Relaxed structures from a DFT study of an O vacancy near the interface of ZrO2/SiO2 on Si(001)

They can include metastable forms and reference structures, such as a clean host or a free molecule. Learned potentials proposed many of the starting structures, and made any amorphous part.

A periodic cell (H4O129Si122Zr33, charge +1, net moment 1 μB), relaxed in r2SCAN:
288
Lattice="10.8885 0 0 0 10.8885 0 1.0815 -0.3679 38.1182" pbc="T T T"
O 2.918 2.68 0.153
O 8.381 8.057 0.228
Si 4.086 3.817 0.312
Si 9.504 9.233 0.317
Si 1.644 1.697 0.426
Si 2.048 7.011 0.412
Si 7.246 6.93 0.524
Si 4.16 9.338 0.468
Si 7.558 1.758 0.591
Si 9.233 3.53 0.643
Si 2.872 0.005 1.646
Si 0.291 8.103 1.59
Si 5.724 2.731 1.688
Si 8.351 5.333 1.83
Si 3.071 5.411 1.752
Si 5.686 8.14 1.794
Si 8.517 10.863 1.755
Si 0.156 2.708 1.886
Si 4.326 1.32 3.017
Si 9.836 6.734 3.04
Si 1.59 9.475 3.047
Si 1.617 4.095 3.113
Si 7.087 9.513 3.101
Si 9.839 1.235 3.232
Si 6.986 4.04 3.205
Si 4.395 6.738 3.174
Si 5.681 -0.038 4.438
Si 2.985 2.674 4.427
Si 2.969 8.122 4.441
Si 8.459 8.101 4.422
Si 8.41 2.638 4.496
Si 0.268 5.423 4.488
Si 0.309 10.772 4.541
Si 5.699 5.396 4.585
Si 1.666 1.299 5.843
Si 7.045 1.283 5.844
Si 9.8 4.018 5.837
Si 1.628 6.768 5.842
Si 4.347 9.468 5.826
Si 4.314 4.004 5.862
Si 7.117 6.761 5.861
Si 9.797 9.424 5.851
Si 3.009 -0.06 7.222
Si 0.282 2.649 7.202
Si 5.7 2.647 7.203
Si 2.973 5.39 7.202
Si 8.454 5.371 7.226
Si 0.262 8.081 7.225
Si 5.723 8.108 7.208
Si 8.423 10.795 7.186
Si 9.781 1.275 8.546
Si 4.385 1.287 8.595
Si 1.645 4.021 8.574
Si 7.066 3.996 8.566
Si 4.36 6.719 8.571
Si 9.809 6.722 8.61
Si 1.632 9.443 8.565
Si 7.101 9.44 8.591
Si 5.761 -0.078 9.944
Si 8.409 2.617 9.927
Si 3.05 2.693 9.934
Si 5.719 5.347 9.945
Si 3.006 8.089 9.93
Si 11.122 10.78 9.903
Si 11.169 5.352 9.953
Si 8.428 8.056 9.989
Si 1.644 1.281 11.152
Si 9.755 3.994 11.265
Si 1.655 6.715 11.301
Si 4.423 9.425 11.274
Si 9.778 9.44 11.347
Si 7.085 1.266 11.366
Si 4.429 4.005 11.395
Si 7.055 6.666 11.359
Si 3.054 -0.013 12.483
Si 11.147 2.586 12.49
Si 8.417 5.286 12.729
Si 3.054 5.42 12.697
Si 5.715 8.048 12.731
Si 11.168 8.059 12.662
Si 5.796 2.62 12.817
Si 8.381 10.753 12.762
Si 1.607 3.96 13.796
Si 1.782 9.46 13.8
Si 9.882 1.222 13.948
Si 4.336 1.222 14.046
Si 9.764 6.723 14.032
Si 4.337 6.762 14.207
Si 7.027 9.389 14.204
Si 7.202 3.887 14.298
Si 0.63 0.063 15.126
Si 2.657 2.417 15.176
Si 11.057 5.157 15.153
Si 3.351 8.668 15.343
Si 5.151 10.302 15.338
Si 5.964 5.558 15.446
Si 9.086 2.748 15.513
Si 8.22 7.773 15.511
O 1.609 1.26 15.684
O 10.092 3.995 15.864
O 7.083 6.663 15.906
H 0.975 5.878 16.163
O 11.127 10.122 16.496
O 3.027 3.218 16.556
H 5.459 10.719 16.74
O 5.275 5.036 16.836
O 2.521 8.669 16.813
O 9.174 1.819 16.937
O 8.846 8.188 16.985
Si 1.213 9.327 17.526
Si 2.491 3.493 18.049
O 9.893 5.976 17.987
O 1.273 4.548 18.133
Si 5.32 4.138 18.182
Si 9.706 7.571 18.21
O 11.189 8.215 18.253
Si 9.314 2.015 18.524
O 1.907 2.12 18.664
O 1.691 10.377 18.677
O 9.787 3.494 18.814
O 3.806 4.038 18.831
Si 10.715 4.838 18.791
O 7.917 1.57 19.167
O 6.28 4.903 19.256
Si 1.448 0.842 19.488
O 10.554 1.066 19.631
O 8.957 7.831 19.645
O 6.448 10.271 19.945
O 10.858 5.263 20.323
Si 7.241 0.725 20.399
O 2.085 0.804 20.943
Si 6.349 5.13 20.851
O 8.582 0.285 21.242
Si 9.198 8.121 21.227
Zr 5.885 8.816 21.214
Si 9.972 1.086 21.329
O 6.148 6.697 21.255
O 6.465 1.612 21.479
O 5.208 4.199 21.548
O 7.801 4.82 21.48
O 10.331 9.179 21.498
O 9.919 2.66 21.606
O 3.192 5.833 21.737
Zr 9.821 4.641 21.872
O 4.028 8.34 21.92
O 7.763 8.561 21.955
O 2.734 3.256 22.249
O 9.436 6.793 22.176
O 1.446 7.759 22.207
Si 3.816 4.446 22.288
Si 2.92 7.259 22.428
O 5.43 10.29 22.534
O 10.773 0.485 22.576
Zr 2.878 1.167 22.81
O 11.312 4.935 23.235
Zr 7.543 6.639 23.22
Zr 11.474 9.319 23.165
O 2.476 10.061 23.252
Zr 6.486 0.984 23.435
O 4.731 1.97 23.605
O 1.442 1.917 23.902
O 8.419 2.007 23.945
O 3.81 4.657 23.943
O 6.431 5.075 23.903
O 8.868 4.916 23.966
O 5.84 7.662 23.987
O 3.274 7.284 24.086
Zr 4.378 9.281 24.105
Zr 1.797 3.939 24.322
Zr 10.344 1.54 24.49
O 11.412 7.91 24.73
Zr 10.366 6.124 24.811
O 8.606 7.442 24.793
O 6.087 10.283 24.883
O 10.702 10.521 24.919
O 3.543 0.416 25.114
Zr 7.491 3.691 25.068
Zr 5.015 6.036 25.069
O 6.545 1.785 25.465
O 10.952 3.261 25.466
O 1.341 5.577 25.581
Zr 4.502 2.266 25.744
O 2.69 3.091 26.031
O 5.567 4.084 26.037
O 3.709 8.848 26.048
Zr 2.122 7.398 26.101
O 6.64 6.351 26.429
O 8.488 9.799 26.453
O 3.735 6.114 26.612
O 9.757 6.107 26.709
Zr 6.707 -0.19 26.765
Zr 8.23 7.658 26.819
O 9.789 1.434 26.869
O 1.374 0.835 26.987
O 7.988 3.809 26.968
O 1.296 9.172 26.988
Zr 10.412 10.294 26.959
Zr 2.974 10.546 26.961
Zr 0.973 2.792 27.334
O 4.702 0.938 27.371
O 6.443 8.896 27.649
Zr 6.481 4.952 27.988
O 9.963 8.204 27.989
O 7.228 1.165 28.213
O 1.869 6.943 28.187
O 10.343 3.95 28.307
Zr 8.859 2.466 28.427
O 2.253 3.875 28.46
O 4.9 3.732 28.6
Zr 3.364 5.582 28.639
O 8.018 6.271 28.646
Zr 9.937 5.91 28.845
O 5.224 6.459 28.97
O 2.801 9.739 28.976
O 10.622 10.464 29.027
Zr 0.85 8.596 29.119
Zr 5.598 1.912 29.329
O 0.908 1.976 29.483
O 7.33 3.492 29.483
Zr 5.793 8.401 29.536
O 5.412 10.569 29.792
O 3.713 1.562 29.985
O 10.969 7.061 30.204
O 9.243 1.894 30.355
Zr 2.374 3.053 30.365
O 2.881 5.2 30.527
O 7.416 8.281 30.532
Zr 3.586 10.408 30.659
Zr 10.904 0.583 30.757
O 9.58 4.695 30.904
O 0.98 9.444 31.031
O 4.441 8.541 31.054
O 5.867 2.546 31.381
Zr 7.947 3.302 31.52
O 1.971 0.957 31.765
O 1.081 3.74 31.855
Si 10.602 4.565 32.143
Si 7.72 8.477 32.109
O 3.564 3.462 32.21
O 7.083 4.99 32.223
Zr 11.179 7.979 32.345
O 9.888 0.131 32.44
O 2.437 7.29 32.446
O 9.186 7.938 32.393
O 7.452 10.025 32.476
Si 4.872 2.656 32.678
Zr 2.558 5.253 32.658
O 7.851 1.776 32.776
O 11.248 5.906 32.758
O 6.533 7.644 32.93
O 3.198 9.907 32.867
O 4.282 1.179 33.041
Si 8.414 0.303 33.091
Si 2.765 0.554 33.154
O 4.758 6 33.154
Zr 4.094 8.037 33.181
O 9.806 3.659 33.264
Si 6.409 5.99 33.272
O 5.474 3.349 34.028
O 11.205 8.776 34.154
O 1.945 0.84 34.478
O 2.438 5.248 34.612
O 8.285 0.116 34.709
O 7.23 5.871 34.676
Si 10.022 3.481 34.923
O 3.431 7.65 35.025
O 11.544 2.925 35.276
O 8.825 2.544 35.439
O 9.272 7.5 35.445
O 3.521 2.575 35.513
O 9.675 4.951 35.488
Si 1.99 1.989 35.637
Si 5.15 2.822 35.562
Si 10.764 8.171 35.587
Si 7.851 1.276 35.75
O 6.238 1.596 35.697
Si 8.511 6.085 35.672
Si 2.455 6.485 35.658
O 11.839 7.015 35.93
O 5.478 3.802 36.827
O 10.826 9.232 36.841
O 1.914 1.269 37.088
O 2.883 5.887 37.104
O 8.204 0.789 37.238
O 7.884 5.997 37.167
H 10.793 3.584 37.429
H 5.902 9.539 37.379
O 4.164 7.833 38.099

A periodic cell (H4O129Si122Zr33, charge +2), relaxed in r2SCAN:
288
Lattice="10.8885 0 0 0 10.8885 0 1.0815 -0.3679 38.1182" pbc="T T T"
O 2.808 2.789 0.221
Si 4.009 3.888 0.272
O 8.272 8.17 0.267
Si 9.437 9.3 0.253
Si 1.556 1.767 0.416
Si 1.977 7.067 0.361
Si 4.065 9.432 0.427
Si 7.173 6.999 0.487
Si 7.491 1.833 0.554
Si 9.157 3.627 0.606
Si 0.211 8.174 1.574
Si 2.791 0.095 1.651
Si 8.452 0.061 1.744
Si 5.646 2.811 1.678
Si 8.277 5.42 1.828
Si 2.999 5.498 1.752
Si 5.595 8.231 1.76
Si 0.058 2.802 1.88
Si 4.227 1.429 3
Si 9.738 6.842 3.02
Si 1.479 9.579 3.022
Si 1.516 4.203 3.086
Si 6.988 9.618 3.06
Si 9.729 1.35 3.227
Si 6.877 4.152 3.181
Si 4.293 6.859 3.151
Si 5.582 0.079 4.426
Si 2.88 2.788 4.425
Si 2.859 8.245 4.437
Si 8.352 8.216 4.415
Si 0.202 -0.003 4.538
Si 8.292 2.765 4.498
Si 0.162 5.536 4.484
Si 5.59 5.515 4.574
Si 1.542 1.43 5.832
Si 6.911 1.425 5.832
Si 4.19 4.141 5.847
Si 9.67 4.159 5.825
Si 1.503 6.905 5.826
Si 6.993 6.893 5.844
Si 4.224 9.61 5.806
Si 9.672 9.557 5.84
Si 2.884 0.081 7.23
Si 8.296 0.06 7.176
Si 5.56 2.79 7.216
Si 11.035 2.79 7.195
Si 2.842 5.53 7.196
Si 8.324 5.518 7.236
Si 11.026 8.223 7.233
Si 5.596 8.254 7.196
Si 9.64 1.432 8.536
Si 4.218 6.88 8.543
Si 4.219 1.454 8.608
Si 6.925 4.15 8.565
Si 1.482 4.186 8.554
Si 9.664 6.888 8.613
Si 1.491 9.605 8.57
Si 6.948 9.623 8.56
Si 10.972 0.064 9.923
Si 8.274 2.773 9.941
Si 2.837 2.853 9.946
Si 5.563 5.518 9.935
Si 2.873 8.246 9.932
Si 5.617 0.098 9.954
Si 11.019 5.51 9.97
Si 8.288 8.277 9.967
Si 1.419 1.477 11.214
Si 4.217 4.186 11.345
Si 9.606 4.151 11.285
Si 1.499 6.899 11.294
Si 6.896 6.908 11.277
Si 4.266 9.608 11.267
Si 6.951 1.43 11.378
Si 9.61 9.654 11.371
Si 2.871 0.164 12.488
Si 8.253 5.554 12.635
Si 10.902 2.734 12.654
Si 5.582 2.809 12.732
Si 2.864 5.586 12.706
Si 5.595 8.258 12.719
Si 11.018 8.264 12.657
Si 8.247 0.079 12.864
Si 1.439 4.125 13.849
Si 1.547 9.714 13.823
Si 4.198 1.382 14
Si 9.643 6.895 13.987
Si 6.89 4.254 14.057
Si 4.159 7.005 14.119
Si 9.569 1.481 14.247
Si 6.911 9.546 14.252
Si 2.572 2.591 15.189
Si 10.861 5.313 15.198
Si 0.451 0.287 15.3
Si 3.18 8.861 15.28
Si 5.007 10.482 15.332
Si 5.741 5.836 15.423
Si 8.466 3.265 15.509
Si 8.164 7.892 15.56
O 1.505 1.464 15.704
O 9.724 4.273 15.804
O 6.963 6.83 15.867
H 0.777 6.006 16.226
O 3.085 3.357 16.509
H 5.276 0.033 16.73
O 2.409 8.667 16.727
O 11.138 10.298 16.655
O 5.028 5.341 16.789
O 7.638 3.066 16.901
O 8.913 8.129 16.994
Si 1.265 9.44 17.619
Si 2.52 3.508 18.028
O 0.951 3.944 17.96
O 10.043 5.962 18.046
Si 4.519 5.831 18.296
Si 9.793 7.552 18.256
O 11.215 8.329 18.319
Si 7.771 3.19 18.532
O 2.055 10.402 18.634
O 3.404 4.697 18.691
O 2.772 2.096 18.75
O 9.339 3.508 18.8
Si 10.568 4.582 18.75
O 7.312 1.769 19.133
O 6.84 4.394 19.176
Si 2.168 0.843 19.582
O 8.987 7.761 19.651
O 0.652 1.285 19.944
O 6.722 10.15 19.989
Si 7.541 0.648 20.298
O 10.974 4.887 20.263
O 9.157 0.392 20.372
Si 6.631 4.882 20.754
O 3.051 0.529 20.88
Si 10.45 1.037 21.089
O 6.473 6.477 21.098
Si 9.255 7.971 21.245
Zr 6.04 8.705 21.191
O 5.355 4.055 21.349
O 7.976 4.473 21.537
O 10.407 8.972 21.56
O 7.141 1.223 21.736
O 3.335 5.669 21.684
O 10.158 2.419 21.941
Zr 9.984 4.459 21.901
O 4.222 8.134 21.89
O 7.861 8.451 22.021
O 9.482 6.576 22.077
O 1.616 7.625 22.143
O 2.953 3.066 22.173
Si 4.001 4.282 22.188
O 11.076 0.243 22.364
Si 3.077 7.092 22.39
O 5.488 10.176 22.569
Zr 3.261 0.968 22.825
Zr 0.762 9.162 23.135
O 11.485 4.835 23.21
Zr 7.668 6.445 23.23
O 2.662 9.88 23.3
Zr 6.672 0.74 23.604
O 5.003 1.88 23.649
O 1.706 1.752 23.798
O 3.986 4.503 23.851
O 6.576 4.887 23.896
O 5.962 7.455 23.946
Zr 10.528 1.462 24.046
O 9.019 4.753 23.99
O 8.513 1.863 24.078
O 3.398 7.109 24.058
Zr 4.534 9.08 24.115
Zr 1.982 3.766 24.237
O 11.535 7.766 24.709
Zr 10.499 5.962 24.824
O 8.73 7.297 24.776
O 10.755 10.521 24.806
Zr 5.127 5.85 25.04
O 6.279 10.02 24.953
O 3.776 0.275 25.118
Zr 7.637 3.515 25.092
O 11.084 3.043 25.309
O 6.677 1.572 25.622
O 1.459 5.405 25.584
Zr 4.636 2.132 25.814
O 2.813 2.973 25.981
O 5.696 3.936 26.015
O 3.803 8.683 26.048
Zr 2.224 7.248 26.084
O 6.737 6.228 26.417
O 8.66 9.689 26.546
O 3.846 5.952 26.593
O 9.837 5.95 26.694
Zr 8.347 7.517 26.812
Zr 6.865 10.581 26.839
Zr 10.577 10.34 26.88
Zr 3.102 10.394 26.947
O 1.54 0.731 26.968
O 8.078 3.681 27.01
O 1.361 9.063 26.952
O 9.987 1.402 27.095
Zr 1.007 2.68 27.224
O 4.788 0.794 27.436
O 6.555 8.758 27.681
Zr 6.559 4.838 27.974
O 10.05 7.919 28.085
O 1.958 6.811 28.16
O 7.341 1.048 28.304
O 10.455 3.875 28.312
O 2.315 3.699 28.434
Zr 8.964 2.416 28.516
O 4.971 3.578 28.542
Zr 3.421 5.413 28.601
O 8.079 6.135 28.643
Zr 10.013 5.833 28.86
O 5.271 6.319 28.977
O 2.883 9.601 28.952
O 10.682 10.297 28.996
Zr 0.914 8.472 29.087
Zr 5.665 1.793 29.336
O 0.922 1.832 29.504
O 7.358 3.395 29.532
Zr 5.836 8.263 29.523
O 5.457 10.44 29.813
O 3.767 1.451 30.021
Zr 2.383 2.914 30.348
O 11.096 6.942 30.258
O 9.29 1.808 30.444
O 2.914 5.072 30.507
O 7.448 8.174 30.544
Zr 3.622 10.297 30.641
Zr 10.933 0.443 30.739
O 9.594 4.615 30.904
O 1.049 9.346 31.016
O 4.479 8.428 31.069
O 5.894 2.448 31.411
Zr 7.967 3.205 31.542
O 1.993 0.864 31.778
O 1.096 3.656 31.848
Si 10.623 4.486 32.13
Si 7.751 8.383 32.115
O 3.563 3.359 32.223
O 7.114 4.904 32.248
Zr 11.213 7.876 32.288
O 2.458 7.197 32.435
O 9.216 7.837 32.402
O 9.921 0.019 32.461
O 7.484 9.926 32.508
Zr 2.568 5.161 32.617
Si 4.88 2.571 32.678
O 7.874 1.686 32.83
O 11.268 5.812 32.778
O 6.555 7.558 32.939
O 3.238 9.826 32.882
Si 8.45 0.21 33.103
O 4.3 1.112 33.115
Zr 4.124 7.953 33.138
Si 2.788 0.468 33.157
O 4.772 5.912 33.155
O 9.81 3.597 33.266
Si 6.418 5.909 33.265
O 5.471 3.303 34.025
O 11.24 8.706 34.123
O 1.957 0.776 34.486
O 2.435 5.191 34.608
O 8.297 0.05 34.741
O 7.223 5.804 34.693
Si 10.013 3.439 34.906
O 3.444 7.603 35.021
O 11.53 2.881 35.286
O 8.825 2.508 35.462
Si 5.133 2.787 35.536
O 9.669 4.903 35.504
O 9.28 7.46 35.454
Si 10.779 8.13 35.538
Si 1.975 1.948 35.605
O 3.51 2.527 35.551
Si 8.512 6.047 35.646
Si 2.454 6.449 35.611
Si 7.839 1.242 35.721
O 6.226 1.574 35.723
O 11.848 6.993 35.966
O 5.437 3.796 36.807
O 10.797 9.226 36.794
O 1.862 1.269 37.093
O 2.88 5.883 37.1
O 8.158 0.79 37.249
O 7.875 6.003 37.16
H 5.788 9.644 37.338
H 10.757 3.706 37.419
O 4.055 7.931 38.102

A periodic cell (H4O129Si122Zr33, charge +2), relaxed in r2SCAN:
288
Lattice="10.8885 0 0 0 10.8885 0 1.0815 -0.3679 38.1182" pbc="T T T"
O 2.859 2.721 0.151
O 8.32 8.104 0.224
Si 4.037 3.846 0.299
Si 9.462 9.261 0.303
Si 1.596 1.723 0.422
Si 2.004 7.032 0.403
Si 4.102 9.37 0.436
Si 7.206 6.958 0.52
Si 7.518 1.789 0.578
Si 9.188 3.569 0.619
Si 2.827 0.04 1.627
Si 0.245 8.135 1.572
Si 8.481 0.013 1.742
Si 5.678 2.768 1.665
Si 3.034 5.448 1.744
Si 8.314 5.372 1.819
Si 5.633 8.181 1.765
Si 0.106 2.75 1.868
Si 4.273 1.367 2.991
Si 9.786 6.782 3.024
Si 1.533 9.523 3.022
Si 1.563 4.144 3.092
Si 7.032 9.562 3.071
Si 9.785 1.288 3.218
Si 6.929 4.09 3.177
Si 4.344 6.792 3.155
Si 5.627 0.018 4.407
Si 2.932 2.725 4.398
Si 2.913 8.18 4.412
Si 8.404 8.156 4.393
Si 8.349 2.699 4.467
Si 0.217 5.478 4.466
Si 0.258 10.827 4.518
Si 5.65 5.452 4.558
Si 1.609 1.362 5.816
Si 6.978 1.354 5.809
Si 4.255 4.067 5.828
Si 9.733 4.084 5.804
Si 1.568 6.837 5.811
Si 7.059 6.825 5.831
Si 4.285 9.534 5.792
Si 9.735 9.487 5.822
Si 8.362 -0.012 7.139
Si 2.95 0.008 7.194
Si 0.215 2.72 7.159
Si 5.633 2.716 7.176
Si 8.394 5.443 7.197
Si 2.913 5.461 7.158
Si 0.205 8.152 7.198
Si 5.662 8.18 7.163
Si 9.719 1.35 8.503
Si 1.565 4.107 8.518
Si 7.001 4.072 8.532
Si 4.291 6.801 8.519
Si 1.568 9.523 8.54
Si 7.026 9.54 8.53
Si 4.307 1.367 8.571
Si 9.744 6.802 8.579
Si 5.692 0.003 9.909
Si 11.055 -0.021 9.873
Si 8.354 2.693 9.883
Si 2.936 2.773 9.883
Si 5.642 5.437 9.889
Si 11.112 5.436 9.918
Si 2.949 8.168 9.894
Si 8.368 8.185 9.915
Si 1.544 1.376 11.146
Si 9.709 4.062 11.221
Si 6.978 6.819 11.242
Si 4.345 9.519 11.247
Si 7.035 1.338 11.318
Si 4.305 4.102 11.304
Si 1.587 6.816 11.269
Si 9.707 9.543 11.317
Si 2.961 0.074 12.456
Si 11.048 2.653 12.533
Si 8.372 5.474 12.548
Si 11.112 8.179 12.627
Si 5.661 2.701 12.662
Si 2.959 5.5 12.663
Si 5.672 8.159 12.685
Si 8.329 -0.04 12.762
Si 1.534 4.04 13.807
Si 1.662 9.609 13.821
Si 4.288 1.3 13.979
Si 7.032 4.123 13.954
Si 9.72 6.809 13.956
Si 9.756 1.321 14.057
Si 4.237 6.902 14.127
Si 6.992 9.466 14.199
Si 2.654 2.505 15.134
Si 10.93 5.212 15.131
Si 8.698 3.06 15.215
Si 0.574 0.196 15.257
Si 5.917 5.726 15.257
Si 3.282 8.78 15.296
Si 5.103 10.395 15.298
Si 8.224 7.827 15.482
O 1.584 1.405 15.719
O 9.822 4.123 15.772
O 7.044 6.737 15.866
H 0.801 5.874 16.217
O 3.138 3.275 16.514
H 5.38 -0.059 16.701
O 7.972 2.487 16.658
O 5.309 5.056 16.695
O 11.213 10.274 16.67
O 2.516 8.664 16.779
O 8.933 8.106 16.95
Si 1.308 9.379 17.623
Si 2.531 3.36 17.999
O 1.062 4.017 18.037
O 9.988 5.922 18.059
Si 8.266 2.554 18.192
Si 5.033 4.844 18.2
Si 9.785 7.542 18.214
O 11.244 8.238 18.274
O 2.695 1.963 18.739
O 9.472 3.394 18.697
O 3.623 4.41 18.729
Si 10.626 4.613 18.754
O 1.993 10.292 18.772
O 7.259 1.793 19.12
O 6.225 5.026 19.197
O 8.97 7.81 19.606
Si 2.089 0.762 19.657
O 0.58 1.263 20
O 6.594 10.241 20.075
O 10.901 4.874 20.291
O 9.062 0.501 20.369
Si 7.442 0.694 20.402
Si 6.483 5.095 20.879
O 2.965 0.586 20.983
Si 10.359 1.104 21.145
O 7.924 4.479 21.156
Si 9.213 8.061 21.197
O 6.399 6.651 21.304
Zr 5.939 8.876 21.402
O 5.295 4.157 21.466
O 10.406 9.02 21.506
O 3.283 5.785 21.685
O 4.089 8.255 21.731
O 7.043 1.339 21.789
Zr 9.845 4.543 21.923
O 10.074 2.505 21.952
O 9.354 6.654 22.043
O 7.87 8.621 22.025
O 2.895 3.17 22.243
O 1.529 7.698 22.196
Si 3.916 4.408 22.261
O 10.875 0.293 22.444
Si 3.016 7.224 22.38
O 5.29 10.383 22.672
Zr 3.234 1.076 22.917
O 11.388 4.886 23.228
Zr 0.672 9.243 23.167
Zr 7.639 6.734 23.337
O 2.562 9.978 23.386
Zr 6.551 0.905 23.713
O 1.6 1.812 23.803
O 4.928 2.055 23.753
O 6.51 5.124 23.817
O 3.875 4.687 23.892
O 5.892 7.722 23.914
O 8.917 4.901 23.954
O 3.372 7.285 24.048
Zr 10.434 1.548 24.122
O 8.411 2.018 24.101
Zr 1.912 3.829 24.259
Zr 4.41 9.283 24.27
O 11.478 7.835 24.736
O 8.744 7.46 24.842
Zr 10.453 6.023 24.864
O 10.678 10.605 24.858
Zr 5.062 6.023 25.018
O 6.261 10.142 24.991
Zr 7.54 3.676 25.061
O 3.763 0.352 25.207
O 11.022 3.147 25.343
O 1.419 5.489 25.596
O 6.601 1.69 25.716
O 5.642 4.102 25.909
O 2.756 3.032 25.984
Zr 4.625 2.288 26.121
Zr 2.152 7.334 26.102
O 3.754 8.746 26.15
O 6.709 6.308 26.374
O 3.792 6.043 26.588
O 8.617 9.741 26.621
O 9.799 6.019 26.724
Zr 8.308 7.593 26.896
Zr 10.516 10.428 26.93
Zr 6.794 10.616 26.907
O 1.503 0.807 27.007
O 8.034 3.762 26.97
O 1.284 9.126 26.997
O 9.952 1.493 27.098
Zr 3.035 10.452 27.05
Zr 0.964 2.753 27.264
O 4.805 0.68 27.529
O 6.51 8.772 27.726
Zr 6.497 4.858 27.917
O 5.043 3.275 28.172
O 1.885 6.89 28.174
O 9.959 7.952 28.186
O 7.373 1.051 28.345
O 10.424 3.95 28.331
O 2.345 3.735 28.437
Zr 8.916 2.494 28.537
Zr 3.289 5.517 28.612
O 7.99 6.167 28.634
Zr 9.936 5.879 28.936
O 5.21 6.25 28.966
O 2.809 9.658 29.019
O 10.621 10.364 29.026
Zr 0.827 8.535 29.156
Zr 5.687 1.731 29.397
O 0.894 1.897 29.502
O 7.29 3.454 29.52
Zr 5.8 8.216 29.567
O 5.476 10.445 29.887
O 3.753 1.474 30.013
O 11.082 6.952 30.282
O 9.263 1.896 30.442
Zr 2.366 2.937 30.377
O 2.936 5.074 30.511
O 7.402 8.128 30.582
Zr 3.631 10.323 30.692
Zr 10.898 0.506 30.778
O 9.546 4.685 30.908
O 4.428 8.413 31.05
O 0.937 9.387 31.061
O 5.834 2.534 31.402
Zr 7.916 3.267 31.573
O 1.968 0.893 31.773
O 1.049 3.703 31.82
Si 10.576 4.52 32.139
O 7.076 4.965 32.25
Si 7.712 8.396 32.151
O 3.501 3.364 32.263
O 9.181 7.859 32.422
Zr 11.179 7.905 32.37
O 9.868 0.096 32.461
O 2.424 7.214 32.451
O 7.454 9.954 32.469
Si 4.842 2.599 32.702
Zr 2.525 5.18 32.663
O 7.792 1.707 32.784
O 11.228 5.832 32.806
O 3.202 9.841 32.861
O 6.51 7.597 32.987
Si 8.388 0.247 33.102
O 4.287 1.104 33.054
Si 2.763 0.489 33.163
O 9.761 3.604 33.242
O 4.74 5.934 33.172
Zr 4.082 7.96 33.199
Si 6.386 5.938 33.309
O 5.453 3.311 34.034
O 11.201 8.74 34.162
O 1.94 0.78 34.484
O 2.417 5.203 34.618
O 8.237 0.066 34.719
O 7.203 5.814 34.71
Si 9.988 3.436 34.907
O 3.402 7.604 35.032
O 11.512 2.875 35.244
O 8.788 2.504 35.419
O 9.254 7.464 35.445
O 3.49 2.541 35.505
O 9.653 4.908 35.473
Si 1.961 1.95 35.623
Si 5.116 2.797 35.568
Si 10.743 8.142 35.59
Si 7.811 1.242 35.748
O 6.199 1.57 35.716
Si 8.497 6.047 35.68
Si 2.422 6.442 35.663
O 11.809 6.978 35.941
O 5.437 3.804 36.812
O 10.802 9.223 36.825
O 1.87 1.26 37.086
O 2.855 5.866 37.116
O 8.174 0.78 37.242
O 7.876 5.975 37.177
H 5.835 9.572 37.344
H 10.755 3.622 37.407
O 4.102 7.864 38.076
